Relaxed surfaces of CuZr2S4 (Fd-3m)

Miller indices refer to the conventional cell with roughly a = 10.4 Å. A slab's termination, or an adsorbate's site, needn't be the most stable one. Unless it was free, the lattice is the bulk crystal's, which may come from another functional.

A (100) slab with H added as an adsorbate (Cu8HS32Zr16), relaxed in r2SCAN with the first 41 atoms held:
57
Lattice="7.3572 0 0 0 14.7143 0 0 0 25.4046" pbc="T T F"
S 3.679 3.638 7.33
S 3.679 7.398 7.33
S 3.679 0.117 7.404
S 0 0.206 7.396
S 0 10.83 7.396
S 3.679 10.919 7.404
S 0 3.586 7.547
S 0 7.45 7.547
Zr 1.929 1.9 7.718
Zr 5.428 1.9 7.718
Zr 1.929 9.136 7.718
Zr 5.428 9.136 7.718
Cu 0 12.875 8.025
Cu 3.679 5.518 8.689
Cu 3.679 12.875 8.67
S 1.818 1.839 10.137
S 5.539 1.839 10.137
S 1.818 9.196 10.137
S 5.539 9.196 10.137
Zr 0 0 10.152
Zr 0 3.679 10.152
S 1.818 5.518 10.167
S 5.539 5.518 10.167
Zr 0 7.357 10.152
Zr 0 11.036 10.152
S 1.818 12.875 10.167
S 5.539 12.875 10.167
Cu 3.679 1.839 11.452
Cu 3.679 9.196 11.452
S 0 3.7 12.738
S 0 7.336 12.738
S 0 11.057 12.738
S 0 14.693 12.738
S 3.679 3.7 12.768
Zr 1.839 5.518 12.753
Zr 5.518 5.518 12.753
S 3.679 7.336 12.768
S 3.679 11.057 12.768
Zr 1.839 12.875 12.753
Zr 5.518 12.875 12.753
S 3.679 14.693 12.768
Cu 7.351 9.193 14.21
Cu 7.353 1.853 14.263
Cu 7.354 13.498 14.812
Zr 3.675 0.16 15.186
Zr 3.675 3.663 15.194
Zr 3.673 7.343 15.198
S 1.915 5.5 15.363
S 5.434 5.501 15.363
Zr 3.673 10.806 15.45
S 2.007 12.932 15.417
S 5.343 12.934 15.417
S 1.9 9.104 15.523
S 5.447 9.104 15.523
S 1.913 1.882 15.553
S 5.437 1.882 15.555
H 3.684 11.332 17.231

A (100) slab with H added as an adsorbate (Cu8HS32Zr16), relaxed in r2SCAN with the first 41 atoms held:
57
Lattice="7.3572 0 0 0 14.7143 0 0 0 25.4046" pbc="T T F"
S 1.913 1.879 7.366
S 5.444 1.879 7.366
S 1.913 9.157 7.366
S 5.444 9.157 7.366
S 2.06 12.875 7.414
S 5.297 12.875 7.414
S 1.919 5.518 7.532
S 5.438 5.518 7.532
Zr 3.679 0.195 7.722
Zr 3.679 3.684 7.716
Zr 3.679 7.352 7.716
Zr 3.679 10.841 7.722
Cu 0 12.875 8.013
Cu 0 1.856 8.681
Cu 0 9.18 8.681
S 3.679 3.7 10.137
S 3.679 7.336 10.137
S 3.679 11.057 10.137
S 3.679 14.693 10.137
S 0 3.7 10.167
Zr 1.839 5.518 10.152
Zr 5.518 5.518 10.152
S 0 7.336 10.167
S 0 11.057 10.167
Zr 1.839 12.875 10.152
Zr 5.518 12.875 10.152
S 0 14.693 10.167
Cu 3.679 1.839 11.452
Cu 3.679 9.196 11.452
S 1.818 5.518 12.738
S 5.539 5.518 12.738
S 1.818 12.875 12.738
S 5.539 12.875 12.738
Zr 0 0 12.753
S 1.818 1.839 12.768
S 5.539 1.839 12.768
Zr 0 3.679 12.753
Zr 0 7.357 12.753
S 1.818 9.196 12.768
S 5.539 9.196 12.768
Zr 0 11.036 12.753
Cu 3.682 5.523 14.214
Cu 3.685 12.893 14.25
Cu 0.606 12.853 14.814
Zr 1.919 1.916 15.194
Zr 1.938 9.133 15.19
Zr 5.453 9.179 15.191
S 0.041 3.615 15.304
S 0.003 7.457 15.35
S 0.074 0.156 15.42
S 3.662 0.12 15.494
Zr 5.407 1.91 15.475
S 0.031 10.869 15.491
S 3.676 10.93 15.497
S 3.661 3.664 15.575
S 3.71 7.421 15.551
H 5.912 1.867 17.264

A (100) slab with H added as an adsorbate (Cu8HS32Zr16), relaxed in r2SCAN with the first 41 atoms held:
57
Lattice="7.3572 0 0 0 14.7143 0 0 0 25.4046" pbc="T T F"
S 1.913 1.879 7.366
S 5.444 1.879 7.366
S 1.913 9.157 7.366
S 5.444 9.157 7.366
S 2.06 12.875 7.414
S 5.297 12.875 7.414
S 1.919 5.518 7.532
S 5.438 5.518 7.532
Zr 3.679 0.195 7.722
Zr 3.679 3.684 7.716
Zr 3.679 7.352 7.716
Zr 3.679 10.841 7.722
Cu 0 12.875 8.013
Cu 0 1.856 8.681
Cu 0 9.18 8.681
S 3.679 3.7 10.137
S 3.679 7.336 10.137
S 3.679 11.057 10.137
S 3.679 14.693 10.137
S 0 3.7 10.167
Zr 1.839 5.518 10.152
Zr 5.518 5.518 10.152
S 0 7.336 10.167
S 0 11.057 10.167
Zr 1.839 12.875 10.152
Zr 5.518 12.875 10.152
S 0 14.693 10.167
Cu 3.679 1.839 11.452
Cu 3.679 9.196 11.452
S 1.818 5.518 12.738
S 5.539 5.518 12.738
S 1.818 12.875 12.738
S 5.539 12.875 12.738
Zr 0 0 12.753
S 1.818 1.839 12.768
S 5.539 1.839 12.768
Zr 0 3.679 12.753
Zr 0 7.357 12.753
S 1.818 9.196 12.768
S 5.539 9.196 12.768
Zr 0 11.036 12.753
Cu 3.681 5.518 14.156
Cu 0.972 12.873 14.937
Zr 5.477 1.911 15.207
Zr 1.929 1.952 15.211
Zr 1.929 9.084 15.211
Zr 5.477 9.124 15.207
S 0.032 0.181 15.385
S 0.013 3.612 15.381
S 0.013 7.423 15.382
S 0.031 10.854 15.385
S 3.719 3.669 15.473
S 3.719 7.366 15.473
Cu 3.315 12.875 15.897
S 3.704 0.334 16.004
S 3.704 10.702 16.004
H 1.778 12.878 16.326

A (100) slab with NH2 added as an adsorbate (Cu8H2NS32Zr16), relaxed in r2SCAN with the first 41 atoms held:
59
Lattice="7.3572 0 0 0 14.7143 0 0 0 25.4046" pbc="T T F"
S 1.913 1.879 7.366
S 5.444 1.879 7.366
S 1.913 9.157 7.366
S 5.444 9.157 7.366
S 2.06 12.875 7.414
S 5.297 12.875 7.414
S 1.919 5.518 7.532
S 5.438 5.518 7.532
Zr 3.679 0.195 7.722
Zr 3.679 3.684 7.716
Zr 3.679 7.352 7.716
Zr 3.679 10.841 7.722
Cu 0 12.875 8.013
Cu 0 1.856 8.681
Cu 0 9.18 8.681
S 3.679 3.7 10.137
S 3.679 7.336 10.137
S 3.679 11.057 10.137
S 3.679 14.693 10.137
S 0 3.7 10.167
Zr 1.839 5.518 10.152
Zr 5.518 5.518 10.152
S 0 7.336 10.167
S 0 11.057 10.167
Zr 1.839 12.875 10.152
Zr 5.518 12.875 10.152
S 0 14.693 10.167
Cu 3.679 1.839 11.452
Cu 3.679 9.196 11.452
S 1.818 5.518 12.738
S 5.539 5.518 12.738
S 1.818 12.875 12.738
S 5.539 12.875 12.738
Zr 0 0 12.753
S 1.818 1.839 12.768
S 5.539 1.839 12.768
Zr 0 3.679 12.753
Zr 0 7.357 12.753
S 1.818 9.196 12.768
S 5.539 9.196 12.768
Zr 0 11.036 12.753
Cu 3.667 5.545 14.191
Cu 3.661 12.894 14.249
Cu 6.734 12.839 14.807
Zr 5.374 1.92 15.18
Zr 5.417 9.136 15.187
Zr 1.9 9.18 15.187
S 7.293 3.606 15.328
S 7.243 0.149 15.407
S 7.35 7.46 15.357
S 3.661 0.114 15.505
S 3.674 3.668 15.492
S 3.676 10.934 15.509
S 7.324 10.868 15.501
S 3.645 7.423 15.557
Zr 1.873 1.9 15.651
N 1.69 1.905 17.667
H 1.285 2.647 18.222
H 2 1.161 18.279

A (100) slab with NH2 added as an adsorbate (Cu8H2NS32Zr16), relaxed in r2SCAN with the first 41 atoms held:
59
Lattice="7.3572 0 0 0 14.7143 0 0 0 25.4046" pbc="T T F"
S 3.679 3.638 7.33
S 3.679 7.398 7.33
S 3.679 0.117 7.404
S 0 0.206 7.396
S 0 10.83 7.396
S 3.679 10.919 7.404
S 0 3.586 7.547
S 0 7.45 7.547
Zr 1.929 1.9 7.718
Zr 5.428 1.9 7.718
Zr 1.929 9.136 7.718
Zr 5.428 9.136 7.718
Cu 0 12.875 8.025
Cu 3.679 5.518 8.689
Cu 3.679 12.875 8.67
S 1.818 1.839 10.137
S 5.539 1.839 10.137
S 1.818 9.196 10.137
S 5.539 9.196 10.137
Zr 0 0 10.152
Zr 0 3.679 10.152
S 1.818 5.518 10.167
S 5.539 5.518 10.167
Zr 0 7.357 10.152
Zr 0 11.036 10.152
S 1.818 12.875 10.167
S 5.539 12.875 10.167
Cu 3.679 1.839 11.452
Cu 3.679 9.196 11.452
S 0 3.7 12.738
S 0 7.336 12.738
S 0 11.057 12.738
S 0 14.693 12.738
S 3.679 3.7 12.768
Zr 1.839 5.518 12.753
Zr 5.518 5.518 12.753
S 3.679 7.336 12.768
S 3.679 11.057 12.768
Zr 1.839 12.875 12.753
Zr 5.518 12.875 12.753
S 3.679 14.693 12.768
Cu 0 1.873 14.233
Cu 0 9.162 14.233
Cu 0 12.875 14.911
Zr 3.679 0.257 15.181
S 1.674 5.518 15.19
S 5.683 5.518 15.19
Zr 3.679 10.779 15.181
Zr 3.679 3.849 15.392
Zr 3.679 7.187 15.392
S 1.931 1.955 15.534
S 5.426 1.955 15.534
S 1.931 9.081 15.534
S 5.426 9.081 15.534
S 2.079 12.875 15.476
S 5.278 12.875 15.476
N 3.679 5.518 17.028
H 2.852 5.518 17.621
H 4.505 5.518 17.621

A (100) slab with NH2 added as an adsorbate (Cu8H2NS32Zr16), relaxed in r2SCAN with the first 41 atoms held:
59
Lattice="7.3572 0 0 0 14.7143 0 0 0 25.4046" pbc="T T F"
S 3.679 3.638 7.33
S 3.679 7.398 7.33
S 3.679 0.117 7.404
S 0 0.206 7.396
S 0 10.83 7.396
S 3.679 10.919 7.404
S 0 3.586 7.547
S 0 7.45 7.547
Zr 1.929 1.9 7.718
Zr 5.428 1.9 7.718
Zr 1.929 9.136 7.718
Zr 5.428 9.136 7.718
Cu 0 12.875 8.025
Cu 3.679 5.518 8.689
Cu 3.679 12.875 8.67
S 1.818 1.839 10.137
S 5.539 1.839 10.137
S 1.818 9.196 10.137
S 5.539 9.196 10.137
Zr 0 0 10.152
Zr 0 3.679 10.152
S 1.818 5.518 10.167
S 5.539 5.518 10.167
Zr 0 7.357 10.152
Zr 0 11.036 10.152
S 1.818 12.875 10.167
S 5.539 12.875 10.167
Cu 3.679 1.839 11.452
Cu 3.679 9.196 11.452
S 0 3.7 12.738
S 0 7.336 12.738
S 0 11.057 12.738
S 0 14.693 12.738
S 3.679 3.7 12.768
Zr 1.839 5.518 12.753
Zr 5.518 5.518 12.753
S 3.679 7.336 12.768
S 3.679 11.057 12.768
Zr 1.839 12.875 12.753
Zr 5.518 12.875 12.753
S 3.679 14.693 12.768
Cu 7.34 9.2 14.185
Cu 0.004 1.859 14.27
Cu 0.012 13.568 14.814
Zr 3.688 0.189 15.179
Zr 3.684 3.697 15.191
Zr 3.658 7.39 15.188
S 1.92 5.519 15.366
S 5.435 5.53 15.363
S 2.004 12.96 15.447
S 5.362 12.966 15.408
S 1.894 9.12 15.451
S 5.443 9.147 15.51
S 1.923 1.902 15.565
S 5.445 1.905 15.569
Zr 3.678 10.875 15.631
N 3.667 11.083 17.646
H 2.966 11.567 18.191
H 4.384 10.731 18.267
